Relaxed point defects in PNb9O25 (I-4)

Each is one defect in a periodic cell, named by the atoms that it adds and removes. Nearby atoms may have rearranged, and its site needn't be the most stable one. Unless it was free, the lattice is the bulk crystal's, which may come from another functional.

Nb in place of one O atom (Nb28O74P3, charge +3), loosely relaxed in r2SCAN:
105
Lattice="0 0 -11.4702 7.8355 -7.8355 -5.7351 -7.8355 -7.8355 -5.7351" pbc="T T T"
O -0.776 -13.815 -19.09
Nb -1.699 -12.26 -19.123
O 2.716 -12.138 -19.088
O 0.101 -11.184 -19.068
Nb 1.721 -10.425 -19.077
O -0.709 -8.859 -17.354
O 6.041 -8.658 -17.258
O -1.8 -11.705 -17.197
O 2.253 -10.184 -17.194
Nb 4.448 -9.529 -17.206
Nb -7.809 -7.847 -17.195
Nb -2.558 -9.628 -17.13
O -3.361 -8.001 -17.129
O -4.297 -10.554 -17.026
O -0.912 -13.931 -15.333
Nb -1.772 -12.351 -15.344
O 0.181 -11.429 -15.316
Nb 1.977 -10.617 -15.325
O 3.865 -9.609 -15.25
O 7.678 -7.8 -15.282
O -3.878 -6.048 -15.27
O 2.477 -5.547 -15.328
O 2.84 -12.245 -15.17
O -2.065 -9.952 -15.166
O 0.825 -8.731 -15.084
O -1.163 -7.068 -15.146
P -0.117 -7.75 -14.264
Nb -0.084 -10.175 -13.71
O -4.414 -10.688 -13.564
O 0.738 -6.674 -13.581
O 4.397 -5.108 -13.475
O -0.051 -15.553 -13.376
O -1.703 -11.644 -13.44
Nb -7.751 -7.815 -13.377
O -6.006 -6.971 -13.391
Nb 2.676 -6.055 -13.359
Nb -4.402 -6.032 -13.376
O -2.275 -5.331 -13.356
O 1.864 -3.903 -13.383
O 2.14 -10.201 -13.321
Nb -2.921 -9.615 -13.328
Nb 4.446 -9.491 -13.348
O 6.03 -8.66 -13.346
O -3.461 -7.903 -13.325
O 3.383 -7.712 -13.327
O 0.15 -11.175 -11.892
O 0.835 -8.693 -11.587
Nb -1.697 -12.26 -11.462
O -2.412 -10.073 -11.505
O 7.727 -7.817 -11.468
O 2.469 -5.552 -11.499
Nb -1.734 -5.143 -11.489
O -0.102 -4.402 -11.528
Nb 1.776 -3.409 -11.46
O 0.862 -1.808 -11.47
O -0.711 -13.787 -11.417
O 2.679 -12.273 -11.376
Nb 1.939 -10.586 -11.37
O 3.818 -9.631 -11.432
O -1.125 -7.112 -11.435
O -3.889 -6.031 -11.449
O -2.749 -3.455 -11.364
P -0.065 -7.891 -10.642
O 0.765 -6.886 -9.837
O -4.312 -10.625 -9.665
O -0.764 -8.876 -9.694
O -1.677 -11.68 -9.587
Nb -7.78 -7.878 -9.556
O 3.463 -7.691 -9.569
O -6.019 -6.981 -9.616
Nb -4.348 -6.236 -9.572
O 4.302 -5.078 -9.559
O 1.699 -4.014 -9.58
O 2.17 -10.159 -9.514
Nb -2.628 -9.64 -9.515
Nb 4.442 -9.508 -9.499
O 6.076 -8.749 -9.515
O -3.425 -8.007 -9.49
Nb 2.594 -6.111 -9.543
O -2.24 -5.436 -9.538
O 2.342 -5.635 -7.673
Nb -1.838 -5.149 -7.657
O -0.207 -4.34 -7.658
Nb 1.585 -3.485 -7.666
O 0.868 -1.791 -7.651
O -2.451 -10.092 -7.623
O 3.881 -9.583 -7.619
O 1.077 -8.489 -7.553
O -3.875 -6.097 -7.608
O -2.828 -3.47 -7.568
O -0.993 -7.013 -7.52
P 0.03 -7.78 -6.688
O 4.421 -5.1 -5.897
O 0.768 -6.8 -5.763
O 1.799 -3.953 -5.774
O -5.966 -7.09 -5.678
Nb -4.349 -6.253 -5.703
Nb 2.673 -6.075 -5.72
O -2.267 -5.409 -5.701
O 3.46 -7.689 -5.644
O -0.118 -4.367 -3.853
Nb -1.764 -5.103 -3.84
O -2.825 -3.471 -3.801
Nb 1.761 -3.44 -3.834
O 0.903 -1.804 -3.803

Nb in place of one O atom (Nb28O74P3, charge +5), loosely relaxed in r2SCAN:
105
Lattice="0 0 -11.4702 7.8355 -7.8355 -5.7351 -7.8355 -7.8355 -5.7351" pbc="T T T"
O -0.901 -13.97 -19.202
Nb -1.698 -12.311 -19.137
O 0.197 -11.454 -19.137
Nb 1.756 -10.556 -19.13
O 2.815 -12.208 -18.935
O -4.401 -10.319 -17.805
O 6.102 -8.755 -17.41
O -3.594 -8.053 -17.256
O -1.843 -11.741 -17.209
O 2.268 -10.225 -17.159
Nb -2.579 -9.751 -17.155
Nb 4.328 -9.545 -17.179
O -0.865 -8.791 -17.227
O -7.528 -7.756 -15.47
O 0.125 -11.276 -15.397
Nb 1.724 -10.439 -15.287
O -2.524 -10.125 -15.312
O 3.829 -9.581 -15.251
O 2.406 -5.615 -15.335
Nb -1.661 -12.32 -15.238
O 2.737 -12.197 -15.208
O 1 -8.579 -15.207
O -3.965 -6.186 -15.152
O -0.814 -13.949 -15.1
O -1.042 -7.036 -15.14
P -0.004 -7.813 -14.326
O 6.068 -8.781 -13.625
O -0.746 -8.867 -13.491
O 0.801 -6.829 -13.486
O 4.352 -5.066 -13.472
O -1.741 -11.692 -13.394
O -4.323 -10.595 -13.392
Nb 4.415 -9.575 -13.363
Nb 2.691 -6.094 -13.373
O 1.677 -4.033 -13.43
O 2.232 -10.255 -13.326
Nb -2.63 -9.575 -13.314
O -3.419 -7.974 -13.267
O 3.487 -7.707 -13.27
O -2.239 -5.315 -13.308
O -6.088 -6.988 -13.194
Nb -4.456 -6.15 -13.23
O 1.25 -1.539 -11.657
O -0.724 -13.805 -11.57
Nb -1.74 -12.204 -11.479
O 0.079 -11.172 -11.464
Nb 1.707 -10.432 -11.452
O 7.627 -7.977 -11.532
O 2.433 -5.484 -11.495
Nb -1.794 -5.084 -11.452
Nb 1.655 -3.469 -11.526
O -2.454 -10.089 -11.442
O 3.945 -9.632 -11.421
O -0.869 -6.844 -11.427
O -3.731 -6.154 -11.379
O -0.194 -4.063 -11.442
O 2.495 -12.301 -11.326
O 0.981 -8.567 -11.241
O -2.812 -3.454 -11.25
P -0.022 -7.701 -10.482
O -6.056 -6.96 -9.984
O -1.018 -8.585 -9.725
O 1.911 -3.825 -9.652
O -1.787 -11.681 -9.569
O -4.328 -10.756 -9.597
O 0.767 -6.742 -9.592
O 4.409 -5.112 -9.616
O 2.268 -10.277 -9.509
Nb 4.45 -9.541 -9.512
O 3.463 -7.71 -9.54
Nb -4.495 -6.074 -9.538
Nb 2.71 -6.076 -9.55
O -2.326 -5.537 -9.457
Nb -2.692 -9.671 -9.45
O 6.12 -8.749 -9.279
O -3.928 -8.328 -8.831
O -0.118 -4.363 -7.788
Nb 0.01 -0.059 -7.818
O -2.17 -10.137 -7.672
O 2.441 -5.549 -7.695
Nb -1.712 -5.139 -7.67
Nb 1.788 -3.419 -7.669
O 0.875 -1.806 -7.691
O 3.872 -9.632 -7.599
O -6.991 -7.613 -7.551
O -4.384 -6.315 -7.557
O -2.847 -3.559 -7.572
O 0.871 -8.713 -7.53
O -1.089 -7.066 -7.488
Nb -5.116 -8.339 -7.069
P -0.053 -7.844 -6.687
O 0.785 -6.85 -5.885
Nb 7.689 -7.786 -5.842
O 4.394 -5.107 -5.798
O 1.758 -3.973 -5.774
O 3.516 -7.673 -5.689
Nb 2.654 -6.079 -5.732
O -2.402 -5.473 -5.728
Nb -4.36 -6.006 -5.557
Nb 0.038 -0.044 -4.007
O -0.199 -4.339 -3.939
Nb 1.721 -3.474 -3.851
Nb -1.786 -5.148 -3.794
O -2.842 -3.524 -3.792
O 0.99 -1.758 -3.669

Nb in place of one O atom (Nb28O74P3, charge +7), loosely relaxed in r2SCAN:
105
Lattice="0 0 -11.4702 7.8355 -7.8355 -5.7351 -7.8355 -7.8355 -5.7351" pbc="T T T"
O 0.089 -15.538 -21.016
Nb -1.699 -12.323 -19.15
O 0.183 -11.443 -19.198
Nb 1.75 -10.562 -19.137
O 2.814 -12.212 -19.014
O -0.864 -13.959 -18.875
O -4.567 -10.268 -17.929
O -1.9 -11.699 -17.255
O -0.873 -8.775 -17.253
O 6.097 -8.732 -17.251
O 2.257 -10.23 -17.177
Nb -2.584 -9.678 -17.244
Nb 4.341 -9.526 -17.159
Nb 7.732 -7.8 -17.053
O 0.076 -11.216 -15.454
O -2.605 -10.088 -15.403
O 2.366 -5.548 -15.378
Nb -1.66 -12.326 -15.328
O 2.575 -12.278 -15.307
Nb 1.692 -10.412 -15.319
O 3.84 -9.617 -15.253
O -3.932 -6.214 -15.26
O -0.731 -13.968 -15.249
O 1.012 -8.556 -15.224
O -0.985 -6.968 -15.185
P -0.007 -7.799 -14.347
O -0.794 -8.858 -13.573
O -1.739 -11.721 -13.481
O 0.792 -6.836 -13.479
O 4.362 -5.099 -13.535
O 1.642 -4.102 -13.462
O -4.362 -10.611 -13.43
Nb -2.679 -9.6 -13.391
Nb 2.678 -6.089 -13.41
O 2.234 -10.29 -13.346
Nb 4.374 -9.574 -13.331
O 6.039 -8.685 -13.333
O -3.449 -7.992 -13.293
O 3.446 -7.714 -13.33
O -6.091 -6.988 -13.296
Nb -4.465 -6.162 -13.314
O -2.318 -5.39 -13.343
O 0.924 -1.602 -12.049
O -0.737 -13.915 -11.805
Nb -1.717 -12.258 -11.574
Nb 1.483 -3.536 -11.585
O 0.133 -11.291 -11.483
Nb 1.701 -10.423 -11.466
O -2.405 -10.155 -11.518
O 2.404 -5.467 -11.528
Nb -1.923 -5.142 -11.48
O 3.904 -9.635 -11.416
O -0.933 -6.879 -11.448
O -3.917 -6.204 -11.364
O -0.282 -4.149 -11.443
O -2.859 -3.472 -11.35
O 2.628 -12.243 -11.307
O 0.92 -8.606 -11.303
P -0.052 -7.716 -10.525
O -4.333 -10.764 -9.676
O -1.026 -8.617 -9.743
O 0.776 -6.775 -9.658
O 4.424 -5.126 -9.663
O 1.879 -3.774 -9.725
O -1.77 -11.75 -9.628
O 3.507 -7.681 -9.584
Nb 2.702 -6.074 -9.587
O 2.285 -10.234 -9.517
Nb -2.647 -9.756 -9.545
Nb 4.409 -9.555 -9.488
Nb -4.503 -6.066 -9.454
O -2.391 -5.532 -9.532
O 6.203 -8.805 -9.244
O -3.879 -8.372 -8.864
O -6.093 -7.091 -8.826
O -0.129 -4.419 -7.851
O 0.819 -1.808 -7.781
O -2.217 -10.19 -7.716
O 2.431 -5.531 -7.734
Nb -1.759 -5.159 -7.702
Nb 1.726 -3.422 -7.722
O 3.873 -9.574 -7.6
O 0.868 -8.709 -7.551
O -3.917 -5.938 -7.609
O -2.742 -3.474 -7.608
Nb -0.038 -0.068 -7.567
O -1.098 -7.067 -7.527
Nb -5.196 -8.606 -7.336
P -0.051 -7.827 -6.727
O -5.958 -7.171 -6.175
O -3.609 -8.057 -6.122
O 0.774 -6.827 -5.921
Nb 2.642 -6.069 -5.776
O 4.403 -5.119 -5.841
O 1.695 -3.893 -5.799
O 3.468 -7.666 -5.687
Nb -4.344 -5.982 -5.651
O -2.337 -5.409 -5.697
O 0.266 -0.298 -5.611
O -0.243 -4.162 -3.931
Nb 1.713 -3.491 -3.87
Nb 0.029 -0.095 -3.85
Nb -1.771 -5.123 -3.815
O -2.865 -3.495 -3.751
O 1.251 -1.669 -3.181

Nb in place of one O atom (Nb28O74P3, charge +4, atomic moments summing to 0.9 μB), loosely relaxed in r2SCAN:
105
Lattice="0 0 -11.4702 7.8355 -7.8355 -5.7351 -7.8355 -7.8355 -5.7351" pbc="T T T"
O -0.783 -13.824 -19.08
Nb -1.693 -12.271 -19.095
O 2.719 -12.108 -19.099
O 0.102 -11.178 -19.124
O -0.716 -8.848 -17.349
O 6.053 -8.658 -17.266
O -1.708 -11.69 -17.155
O 2.24 -10.207 -17.208
Nb 4.461 -9.502 -17.23
Nb -7.787 -7.848 -17.187
Nb -2.545 -9.651 -17.109
O -3.357 -8.02 -17.137
O -4.27 -10.585 -17.019
Nb 2.051 -10.658 -15.38
O -0.849 -13.877 -15.308
Nb -1.761 -12.327 -15.304
O 2.88 -12.252 -15.276
O 3.84 -9.596 -15.257
O 7.673 -7.814 -15.279
O -3.867 -6.051 -15.274
O 2.495 -5.541 -15.331
O -1.174 -7.056 -15.153
O 0.247 -11.328 -15.101
O -2.092 -9.941 -15.135
O 0.788 -8.77 -14.997
P -0.134 -7.716 -14.255
O -4.427 -10.746 -13.562
O 0.728 -6.636 -13.589
Nb -0.128 -10.087 -13.526
O -0.051 -15.575 -13.372
O -1.667 -11.585 -13.398
Nb 4.447 -9.47 -13.352
Nb -7.732 -7.815 -13.372
O -6.025 -6.92 -13.405
Nb -4.405 -6.006 -13.388
Nb 2.675 -6.048 -13.368
O -2.279 -5.312 -13.366
O 4.403 -5.107 -13.435
O 1.866 -3.899 -13.387
O 2.081 -10.28 -13.345
Nb -2.998 -9.617 -13.317
O 6.036 -8.666 -13.343
O -3.536 -7.909 -13.326
O 3.352 -7.722 -13.344
O 0.158 -11.204 -11.788
O 0.721 -8.758 -11.717
O -2.423 -10.072 -11.505
O 3.8 -9.619 -11.453
O 7.728 -7.814 -11.467
O -3.879 -6.042 -11.462
O 2.492 -5.544 -11.501
Nb -1.738 -5.118 -11.496
O -0.094 -4.401 -11.529
Nb 1.784 -3.413 -11.459
O 0.888 -1.805 -11.458
O -0.733 -13.806 -11.42
Nb -1.71 -12.28 -11.443
Nb 1.972 -10.649 -11.372
O -1.153 -7.105 -11.448
O -2.753 -3.441 -11.357
O 2.727 -12.295 -11.35
P -0.097 -7.923 -10.703
O 0.821 -6.979 -9.927
O -4.306 -10.64 -9.675
O -0.77 -8.894 -9.723
O -1.706 -11.707 -9.572
Nb -7.776 -7.859 -9.551
O 3.502 -7.67 -9.576
O -6.011 -6.962 -9.617
Nb -4.311 -6.304 -9.592
Nb 2.59 -6.112 -9.554
O 1.702 -4.032 -9.582
O 2.172 -10.115 -9.538
Nb -2.622 -9.686 -9.501
Nb 4.45 -9.485 -9.514
O 6.085 -8.732 -9.528
O -3.42 -8.037 -9.483
O -2.239 -5.445 -9.549
O 4.336 -5.078 -9.517
Nb 1.711 -10.404 -7.654
O 2.307 -5.658 -7.684
Nb -1.865 -5.137 -7.667
O -0.24 -4.309 -7.679
Nb 1.552 -3.5 -7.663
O -2.444 -10.113 -7.607
O 3.887 -9.573 -7.632
O -3.887 -6.089 -7.623
O -2.865 -3.465 -7.593
O 0.901 -1.78 -7.643
O 1.078 -8.481 -7.538
O -0.982 -6.995 -7.53
P 0.023 -7.767 -6.681
O 4.409 -5.108 -5.93
O 1.784 -3.965 -5.777
O -5.965 -7.073 -5.679
O 0.76 -6.797 -5.744
Nb -4.318 -6.297 -5.708
Nb 2.665 -6.075 -5.724
O -2.266 -5.409 -5.711
O 3.445 -7.697 -5.645
O -0.119 -4.352 -3.855
Nb -1.77 -5.082 -3.847
O -2.831 -3.455 -3.831
Nb 1.75 -3.432 -3.835
O 0.93 -1.781 -3.808

Nb in place of one O atom (Nb28O74P3, charge +6, atomic moments summing to 0.9 μB), loosely relaxed in r2SCAN:
105
Lattice="0 0 -11.4702 7.8355 -7.8355 -5.7351 -7.8355 -7.8355 -5.7351" pbc="T T T"
O 0.078 -15.517 -21.009
O 0.181 -11.43 -19.199
Nb -1.706 -12.301 -19.147
Nb 1.752 -10.554 -19.138
O 2.812 -12.21 -19.016
O -0.859 -13.937 -18.87
O -4.57 -10.313 -17.835
O -1.904 -11.69 -17.256
Nb -2.648 -9.652 -17.251
O -0.897 -8.77 -17.263
O 6.089 -8.717 -17.27
O 2.261 -10.234 -17.179
Nb 4.357 -9.529 -17.165
Nb 7.749 -7.792 -17.054
O 0.089 -11.234 -15.45
O -2.601 -10.086 -15.4
O 2.362 -5.56 -15.372
Nb -1.681 -12.296 -15.328
O 2.605 -12.279 -15.317
Nb 1.708 -10.437 -15.322
O 3.854 -9.618 -15.254
O -3.922 -6.197 -15.267
O -0.763 -13.95 -15.235
O 1.016 -8.575 -15.226
O -0.977 -6.977 -15.178
P 0.001 -7.816 -14.347
O -0.789 -8.872 -13.572
O -1.75 -11.708 -13.476
O 0.801 -6.856 -13.477
O 4.361 -5.104 -13.534
O 1.641 -4.109 -13.459
O -4.364 -10.611 -13.427
Nb -2.681 -9.601 -13.391
Nb 2.68 -6.092 -13.404
O 2.247 -10.296 -13.349
Nb 4.388 -9.57 -13.333
O 6.042 -8.665 -13.34
O -3.446 -7.988 -13.311
O 3.451 -7.715 -13.325
O -6.078 -6.987 -13.287
Nb -4.447 -6.153 -13.314
O -2.307 -5.392 -13.346
O 0.888 -1.633 -11.969
O -0.763 -13.91 -11.808
Nb -1.726 -12.254 -11.56
Nb 1.551 -3.519 -11.57
O 0.132 -11.292 -11.492
Nb 1.714 -10.448 -11.47
O -2.42 -10.145 -11.515
O -0.933 -6.905 -11.456
O 2.414 -5.48 -11.523
Nb -1.874 -5.131 -11.487
O -0.255 -4.168 -11.458
O 3.913 -9.635 -11.416
O -3.907 -6.203 -11.372
O -2.852 -3.475 -11.361
O 2.631 -12.261 -11.32
O 0.934 -8.621 -11.307
P -0.047 -7.736 -10.533
O -4.346 -10.763 -9.655
O -1.007 -8.635 -9.74
O 0.779 -6.787 -9.667
O 4.41 -5.117 -9.658
O 1.871 -3.795 -9.702
O -1.772 -11.759 -9.626
O 3.512 -7.683 -9.579
Nb 2.696 -6.081 -9.58
O 2.288 -10.24 -9.52
Nb -2.677 -9.714 -9.541
Nb 4.421 -9.557 -9.488
Nb -4.468 -6.079 -9.461
O -2.353 -5.519 -9.542
O 6.196 -8.794 -9.227
O -3.878 -8.325 -8.959
O -6.091 -7.059 -8.882
O -0.118 -4.418 -7.835
O 0.822 -1.798 -7.758
O -2.25 -10.178 -7.718
O 2.428 -5.543 -7.729
Nb -1.753 -5.164 -7.7
Nb 1.718 -3.417 -7.711
O 3.869 -9.577 -7.603
O -3.884 -5.892 -7.617
O -2.704 -3.454 -7.6
Nb -0.033 -0.042 -7.565
O 0.871 -8.709 -7.542
O -1.085 -7.064 -7.543
Nb -5.303 -8.642 -7.403
P -0.061 -7.834 -6.719
O -3.635 -8.048 -6.123
O -5.984 -7.162 -6.137
O 0.765 -6.832 -5.915
Nb 2.637 -6.075 -5.775
O 4.39 -5.116 -5.839
O 1.704 -3.91 -5.792
O 3.459 -7.674 -5.687
Nb -4.357 -6.025 -5.672
O -2.323 -5.427 -5.699
O 0.229 -0.276 -5.604
O -0.247 -4.171 -3.941
Nb 1.702 -3.503 -3.861
Nb -1.776 -5.139 -3.826
O -2.856 -3.497 -3.752
Nb 0.02 -0.058 -3.838
O 1.223 -1.67 -3.207

P in place of one O atom (Nb27O74P4, charge +1), loosely relaxed in r2SCAN:
105
Lattice="0 0 -11.4702 7.8355 -7.8355 -5.7351 -7.8355 -7.8355 -5.7351" pbc="T T T"
O 0.131 -11.292 -19.152
O -0.84 -13.876 -19.085
Nb -1.731 -12.257 -19.113
Nb 1.749 -10.509 -19.15
O 2.745 -12.197 -19.049
O 6.032 -8.636 -17.393
O -0.83 -8.837 -17.305
O -1.803 -11.719 -17.213
O -4.436 -10.561 -17.228
O 2.281 -10.269 -17.193
Nb -2.733 -9.629 -17.168
Nb 4.411 -9.581 -17.222
O -3.544 -7.993 -17.138
Nb 7.78 -7.845 -17.059
Nb -1.739 -12.24 -15.282
O 2.751 -12.198 -15.258
O 0.139 -11.292 -15.35
Nb 1.762 -10.514 -15.327
O -2.424 -10.104 -15.305
O 3.912 -9.631 -15.291
O -7.49 -7.635 -15.279
O -3.968 -6.078 -15.304
O 2.409 -5.572 -15.298
O -0.858 -13.877 -15.196
O 1.043 -8.602 -15.193
O -1.038 -7.105 -15.178
P 0.007 -7.858 -14.344
O 6.048 -8.637 -13.556
O -4.359 -10.574 -13.453
O -0.735 -8.899 -13.499
O 0.754 -6.821 -13.498
O -1.781 -11.715 -13.39
O 2.289 -10.271 -13.364
Nb 4.433 -9.561 -13.395
Nb -4.424 -6.12 -13.395
O -2.269 -5.428 -13.408
O 4.355 -5.094 -13.449
O 1.762 -3.965 -13.379
Nb -2.652 -9.589 -13.346
O -3.418 -7.964 -13.347
O 3.449 -7.707 -13.329
Nb 2.655 -6.089 -13.339
O -6.013 -7.009 -13.206
O -0.102 -4.549 -11.567
O -0.718 -13.824 -11.466
Nb -1.724 -12.246 -11.465
O 0.087 -11.182 -11.528
Nb 1.73 -10.474 -11.507
O -2.444 -10.103 -11.476
O -3.829 -6.049 -11.467
O 2.434 -5.607 -11.471
Nb -1.76 -5.229 -11.534
O -2.666 -3.452 -11.451
O 2.484 -12.349 -11.45
O 3.926 -9.631 -11.45
O 1.053 -8.576 -11.356
O 7.774 -7.887 -11.425
O -1.065 -7.143 -11.354
Nb 1.634 -3.464 -11.419
O 0.574 -1.984 -11.287
P -0.005 -7.854 -10.506
O -6.01 -7.003 -9.762
O -0.727 -8.912 -9.664
O 0.739 -6.812 -9.667
O -1.772 -11.719 -9.568
O -4.376 -10.551 -9.605
O 2.273 -10.292 -9.562
Nb -4.409 -6.122 -9.599
O -2.196 -5.378 -9.578
O 4.359 -5.103 -9.603
Nb -2.657 -9.59 -9.516
Nb 4.421 -9.573 -9.541
O -3.395 -7.946 -9.477
Nb 7.817 -7.819 -9.536
O 3.439 -7.72 -9.528
Nb 2.654 -6.098 -9.515
O 1.762 -4.008 -9.544
O 6.045 -8.661 -9.326
O -2.435 -10.104 -7.651
O -3.784 -5.901 -7.701
Nb -1.726 -5.186 -7.717
O -0.104 -4.398 -7.653
O 0.819 -1.812 -7.66
O 3.851 -9.624 -7.637
O -7.266 -7.546 -7.587
O -1.026 -7.082 -7.559
O 2.432 -5.592 -7.638
O -2.667 -3.436 -7.556
Nb 1.734 -3.429 -7.619
Nb 0.004 -0.012 -7.594
O 1.009 -8.619 -7.497
P -5.75 -7.9 -6.857
P -0.029 -7.845 -6.676
O 0.733 -6.806 -5.841
Nb -4.345 -6.067 -5.807
O 4.397 -5.148 -5.774
O 3.427 -7.715 -5.671
Nb 2.641 -6.097 -5.686
O -2.291 -5.476 -5.738
O 1.798 -3.934 -5.728
Nb -1.752 -5.207 -3.866
O -0.146 -4.412 -3.898
O -2.745 -3.489 -3.803
Nb 1.718 -3.408 -3.779
O 0.794 -1.804 -3.684

P in place of one O atom (Nb27O74P4, charge +3), loosely relaxed in r2SCAN:
105
Lattice="0 0 -11.4702 7.8355 -7.8355 -5.7351 -7.8355 -7.8355 -5.7351" pbc="T T T"
O -0.902 -13.916 -19.179
Nb -1.684 -12.272 -19.165
O 0.147 -11.304 -19.156
Nb 1.768 -10.528 -19.153
O 2.754 -12.217 -19.078
O -4.304 -10.658 -17.267
O -0.722 -8.883 -17.349
O -1.729 -11.761 -17.229
O 2.255 -10.266 -17.194
Nb -2.57 -9.765 -17.19
Nb 4.406 -9.529 -17.201
O 6.051 -8.756 -17.228
O -3.349 -8.096 -17.132
O 0.158 -11.334 -15.351
Nb -1.682 -12.28 -15.27
Nb 1.775 -10.54 -15.33
O -2.354 -10.117 -15.299
O 3.912 -9.681 -15.254
O 7.729 -7.873 -15.297
O -3.918 -6.082 -15.278
O 2.369 -5.551 -15.324
Nb -1.713 -5.283 -15.302
O -0.916 -13.927 -15.228
O 2.78 -12.212 -15.189
O 1.074 -8.617 -15.187
O -0.972 -7.097 -15.133
P 0.077 -7.875 -14.303
O -0.687 -8.894 -13.458
O 6.105 -8.949 -13.456
O 3.554 -7.594 -13.478
O 0.827 -6.833 -13.478
O 4.34 -5.005 -13.46
O -1.729 -11.709 -13.389
O -4.331 -10.587 -13.42
O 2.24 -10.25 -13.352
Nb -2.625 -9.593 -13.364
Nb 4.355 -9.349 -13.389
O -3.376 -7.952 -13.379
Nb -7.805 -7.857 -13.408
Nb -4.41 -6.133 -13.355
Nb 2.67 -5.962 -13.366
O -2.29 -5.279 -13.399
O 1.759 -3.949 -13.404
O -6.034 -7.01 -13.317
Nb -0.014 -15.645 -11.51
O -0.92 -13.892 -11.465
Nb -1.714 -12.248 -11.481
O 0.246 -11.39 -11.483
Nb 1.665 -10.284 -11.502
O -2.369 -10.073 -11.494
O 3.832 -9.266 -11.46
O 7.549 -7.818 -11.484
O 2.411 -5.565 -11.488
Nb -1.778 -5.083 -11.481
O -0.158 -4.29 -11.502
Nb 1.726 -3.378 -11.481
O 0.994 -1.704 -11.471
P 3.82 -11.787 -11.445
O 1.05 -8.418 -11.352
O -3.845 -6.071 -11.446
O -2.835 -3.486 -11.392
O -1.058 -6.987 -11.327
P -0.019 -7.72 -10.48
O -0.725 -8.821 -9.685
O -6.035 -6.983 -9.653
O -1.739 -11.696 -9.593
O -4.339 -10.586 -9.628
O 2.233 -10.266 -9.569
Nb -7.788 -7.852 -9.614
O 0.745 -6.71 -9.63
Nb -4.394 -6.131 -9.555
O 4.336 -5.015 -9.611
O 1.754 -3.932 -9.569
Nb -2.625 -9.589 -9.547
Nb 4.355 -9.35 -9.541
O 6.09 -8.901 -9.481
O -3.412 -7.965 -9.5
Nb 2.661 -5.963 -9.524
O -2.28 -5.304 -9.482
O 3.483 -7.616 -9.415
O -2.374 -10.109 -7.689
O 3.926 -9.71 -7.666
O 7.762 -7.856 -7.672
O 2.381 -5.54 -7.651
O -0.245 -4.256 -7.664
O 1.086 -8.596 -7.557
O -0.961 -7.083 -7.585
O -3.909 -6.119 -7.603
Nb -1.72 -5.261 -7.627
Nb 1.748 -3.402 -7.638
O 0.921 -1.77 -7.576
O -3.088 -3.577 -6.998
P 0.056 -7.86 -6.701
O 0.773 -6.816 -5.847
O 4.339 -5.047 -5.79
O 3.459 -7.702 -5.707
O -6.126 -6.792 -5.714
Nb -4.324 -6.459 -5.717
Nb 2.673 -6.063 -5.711
O -2.097 -5.653 -5.694
O 1.728 -3.972 -5.749
O -3.109 -3.558 -4.416
Nb 1.75 -3.408 -3.855
O 0.905 -1.778 -3.884
O -0.245 -4.268 -3.804

P in place of one O atom (Nb27O74P4, charge +5), loosely relaxed in r2SCAN:
105
Lattice="0 0 -11.4702 7.8355 -7.8355 -5.7351 -7.8355 -7.8355 -5.7351" pbc="T T T"
O -0.834 -13.891 -19.169
Nb -1.724 -12.298 -19.164
O 2.754 -12.222 -19.1
O 0.11 -11.321 -19.138
Nb 1.727 -10.57 -19.142
O -4.313 -10.698 -17.279
O -0.792 -8.888 -17.308
O -1.793 -11.76 -17.23
O 2.235 -10.304 -17.198
Nb -2.634 -9.777 -17.186
Nb 4.417 -9.482 -17.198
O 6.035 -8.679 -17.214
O -3.552 -8.098 -17.186
O 0.117 -11.324 -15.372
Nb -1.696 -12.297 -15.272
Nb 1.745 -10.579 -15.338
O -2.399 -10.126 -15.308
O 3.873 -9.641 -15.266
O -3.892 -6.022 -15.306
O 2.384 -5.598 -15.311
O -0.842 -13.9 -15.227
O 2.773 -12.221 -15.204
O 1.093 -8.638 -15.18
O -1.025 -7.19 -15.169
Nb -1.67 -5.354 -15.248
P 0.058 -7.924 -14.32
Nb 4.318 -9.335 -13.457
O -0.685 -8.95 -13.467
O 6.001 -8.735 -13.507
O 0.76 -6.835 -13.511
O 4.342 -5.166 -13.465
O -1.778 -11.718 -13.398
O -4.36 -10.555 -13.427
Nb -2.65 -9.594 -13.363
O -3.345 -7.925 -13.417
Nb -7.801 -7.846 -13.365
Nb -4.41 -6.142 -13.362
O -2.285 -5.264 -13.404
O 1.778 -3.974 -13.404
O 2.226 -10.35 -13.311
O -6.009 -7.047 -13.303
Nb 2.61 -5.985 -13.34
O 3.391 -7.721 -13.123
Nb 0.012 -15.581 -11.463
O -0.931 -13.872 -11.464
Nb -1.796 -12.253 -11.482
O 0.172 -11.356 -11.479
Nb 1.544 -10.236 -11.492
O -2.412 -10.077 -11.491
O 3.828 -9.92 -11.455
O 7.577 -7.918 -11.465
O -3.852 -6.059 -11.457
O 2.333 -5.553 -11.493
Nb -1.793 -5.044 -11.492
O -0.172 -4.26 -11.509
Nb 1.689 -3.355 -11.485
O 1.036 -1.661 -11.466
O 0.957 -8.424 -11.387
O -2.843 -3.446 -11.408
O -1.116 -6.974 -11.334
P -0.098 -7.707 -10.474
O 3.349 -7.724 -9.76
O -0.76 -8.836 -9.695
O -1.796 -11.71 -9.585
O -4.379 -10.55 -9.632
O 2.207 -10.347 -9.609
Nb -7.777 -7.852 -9.562
O -6.01 -7.032 -9.649
O 0.694 -6.727 -9.627
Nb -4.395 -6.139 -9.563
Nb 2.63 -5.97 -9.552
O 4.345 -5.142 -9.618
O 1.782 -3.956 -9.581
O -0.026 -0.097 -9.556
Nb -2.663 -9.594 -9.531
Nb 4.325 -9.328 -9.462
O -2.282 -5.279 -9.515
O 5.986 -8.69 -9.421
O -3.39 -7.936 -9.443
O -2.397 -10.134 -7.682
O 3.88 -9.661 -7.653
O 2.392 -5.602 -7.676
Nb -1.679 -5.3 -7.704
O -0.153 -4.394 -7.728
O -3.886 -6.013 -7.599
Nb 1.733 -3.407 -7.643
O 0.818 -1.833 -7.584
O 1.031 -8.636 -7.537
O -1.047 -7.14 -7.548
O -2.741 -3.47 -7.088
P 0.006 -7.899 -6.683
O 0.708 -6.823 -5.852
O 4.3 -5.087 -5.8
O 1.726 -4.005 -5.757
O 3.386 -7.727 -5.712
O -6.133 -6.629 -5.728
Nb -4.327 -6.39 -5.729
Nb 2.606 -6.083 -5.709
O -2.244 -5.445 -5.708
P -3.5 -3.735 -5.706
O -2.764 -3.463 -4.319
Nb 1.727 -3.42 -3.86
O 0.781 -1.856 -3.88
O -0.157 -4.432 -3.775
O -0.009 -0.095 -1.908
